Relaxed crystal structures

TiNbB (Cmcm), relaxed in r2SCAN:
{"group": "Cmcm", "cell": {"a": 3.283, "b": 15.412, "c": 3.098}, "sites": [["Ti", "4c", 0, 0.0812, 0.25], ["Nb", "4c", 0, 0.3026, 0.25], ["B", "4c", 0, 0.4698, 0.25]]}
